Relaxed structures: P-31m Ta2N(10-10) on F-43m BeS(110)

2 cells of Ta2N(10-10) on 3 of BeS(110), with [0001] along [001]; the film is strained by −1.2% and −2.3% in the plane and +1.6% along its normal. The learned potential PET-MAD placed the film on the substrate, for up to three pairs of terminations. DFT then relaxed up to 6 Å on each side of the interface, with the rest of the substrate held and the rest of the film rigid, and the same atoms of each slab alone.

The interface (33 Be, 18 N, 33 S and 36 Ta atoms), relaxed in r2SCAN+rVV10:
120
Lattice="0 4.8647 0 -10.3196 0 0 0 0 44.8" pbc="T T F"
S -8.602 3.59 6.638
S -5.162 3.59 6.638
S -1.722 3.59 6.638
Be -6.882 4.526 7.129
Be -3.442 4.526 7.129
Be -0.002 4.526 7.129
S -10.318 1.22 8.445
S -6.878 1.22 8.445
S -3.438 1.22 8.445
Be -8.598 2.434 8.388
Be -5.158 2.434 8.388
Be -1.718 2.434 8.388
S -8.599 3.641 10.143
S -5.159 3.641 10.143
S -1.72 3.641 10.143
Be -6.879 4.861 10.174
Be -3.439 4.861 10.174
Be 0.001 4.861 10.174
S -6.88 1.216 11.867
S -3.44 1.216 11.867
S 0 1.216 11.867
Be -8.6 2.432 11.867
Be -5.16 2.432 11.867
Be -1.72 2.432 11.867
Be -6.88 0 13.587
Be -3.44 0 13.587
Be 0 0 13.587
S -8.6 3.648 13.587
S -5.16 3.648 13.587
S -1.72 3.648 13.587
S -6.88 1.216 15.307
S -3.44 1.216 15.307
S 0 1.216 15.307
Be -8.6 2.432 15.307
Be -5.16 2.432 15.307
Be -1.72 2.432 15.307
Be -6.88 0 17.027
Be -3.44 0 17.027
Be 0 0 17.027
S -8.6 3.648 17.027
S -5.16 3.648 17.027
S -1.72 3.648 17.027
S -6.88 1.216 18.747
S -3.44 1.216 18.747
S 0 1.216 18.747
Be -8.6 2.432 18.747
Be -5.16 2.432 18.747
Be -1.72 2.432 18.747
S -5.165 3.648 20.447
S -1.696 3.685 20.401
Be -3.436 4.845 20.399
Be -10.305 0.014 20.508
S -8.598 3.631 20.524
Be -6.882 4.864 20.5
S -3.387 1.239 22.019
Be -5.123 2.38 22.105
Be -1.681 2.477 22.054
S -6.836 1.19 22.266
S -0.029 1.218 22.284
Be -8.585 2.41 22.279
Be -3.284 0.077 23.71
S -1.702 3.512 23.838
S -4.909 3.614 23.812
Be -6.636 0.059 24.122
Be -1.069 0.589 24.075
S -8.334 3.568 24.051
N -6.343 0.839 25.626
N -1.032 0.926 25.705
Ta -2.79 1.985 25.763
Ta -7.977 1.992 25.935
Ta -9.693 4.63 25.905
Ta -4.579 4.71 25.957
N -3.691 3.299 27.223
Ta -5.437 2.084 27.334
Ta -0.287 2.126 27.336
N -8.849 3.306 27.322
Ta -1.963 4.545 27.323
Ta -7.108 4.511 27.396
Ta -2.858 2.12 28.82
N -6.263 0.89 28.922
N -1.121 0.885 28.897
Ta -8.009 2.114 28.893
Ta -9.708 4.512 28.871
Ta -4.551 4.48 28.906
N -8.863 0.884 30.428
N -3.694 0.89 30.402
Ta -5.416 2.12 30.433
Ta -0.272 2.123 30.418
Ta -7.14 4.508 30.438
Ta -1.976 4.509 30.419
Ta -8.001 2.11 31.977
Ta -2.842 2.11 31.977
N -6.279 3.316 31.977
N -1.119 3.316 31.977
Ta -9.72 4.52 31.978
Ta -4.56 4.52 31.978
N -8.86 0.881 33.534
N -3.7 0.881 33.534
Ta -5.425 2.117 33.527
Ta -0.265 2.117 33.527
Ta -7.135 4.511 33.525
Ta -1.975 4.511 33.525
N -6.279 0.882 35.067
N -1.119 0.882 35.067
Ta -8.014 2.125 35.066
Ta -2.854 2.125 35.066
Ta -9.707 4.501 35.064
Ta -4.548 4.501 35.064
Ta -5.402 2.102 36.622
Ta -0.242 2.102 36.622
Ta -7.154 4.523 36.617
Ta -1.994 4.523 36.617
N -8.856 3.315 36.676
N -3.696 3.315 36.676
Ta -7.957 1.93 38.04
Ta -2.797 1.93 38.04
Ta -9.757 4.702 38.03
Ta -4.597 4.702 38.03
N -6.282 0.876 38.196
N -1.122 0.876 38.196

The strained slab of P-31m Ta2N(10-10) alone (18 N and 36 Ta atoms), relaxed in r2SCAN+rVV10:
54
Lattice="0 4.8647 0 -10.3196 0 0 0 0 25.6" pbc="T T F"
N -6.247 0.893 6.587
N -1.087 0.893 6.588
Ta -7.899 1.964 6.759
Ta -2.74 1.964 6.759
Ta -9.754 4.687 6.759
Ta -4.594 4.687 6.759
Ta -5.383 2.111 8.139
Ta -0.223 2.111 8.139
N -8.827 3.325 8.102
N -3.667 3.325 8.102
Ta -7.111 4.539 8.139
Ta -1.951 4.539 8.139
N -6.247 0.893 9.729
N -1.087 0.893 9.729
Ta -7.975 2.132 9.693
Ta -2.815 2.132 9.693
Ta -9.678 4.519 9.693
Ta -4.519 4.519 9.693
N -8.827 0.893 11.242
N -3.667 0.893 11.242
Ta -5.391 2.13 11.249
Ta -0.231 2.13 11.249
Ta -7.103 4.52 11.248
Ta -1.943 4.52 11.248
Ta -7.968 2.121 12.799
Ta -2.808 2.121 12.799
N -6.246 3.326 12.799
N -1.086 3.326 12.799
Ta -9.686 4.53 12.8
Ta -4.526 4.53 12.8
Ta -5.391 2.127 14.349
Ta -0.232 2.127 14.349
Ta -7.101 4.521 14.347
Ta -1.942 4.521 14.347
N -8.826 0.891 14.357
N -3.667 0.891 14.357
N -6.246 0.893 15.889
N -1.086 0.893 15.889
Ta -7.98 2.135 15.889
Ta -2.821 2.135 15.889
Ta -9.674 4.511 15.886
Ta -4.514 4.511 15.886
Ta -5.368 2.112 17.445
Ta -0.208 2.112 17.445
Ta -7.12 4.533 17.44
Ta -1.96 4.533 17.44
N -8.823 3.325 17.498
N -3.663 3.325 17.498
Ta -7.923 1.94 18.862
Ta -2.764 1.94 18.862
Ta -9.723 4.712 18.853
Ta -4.564 4.712 18.853
N -6.248 0.887 19.018
N -1.089 0.887 19.018
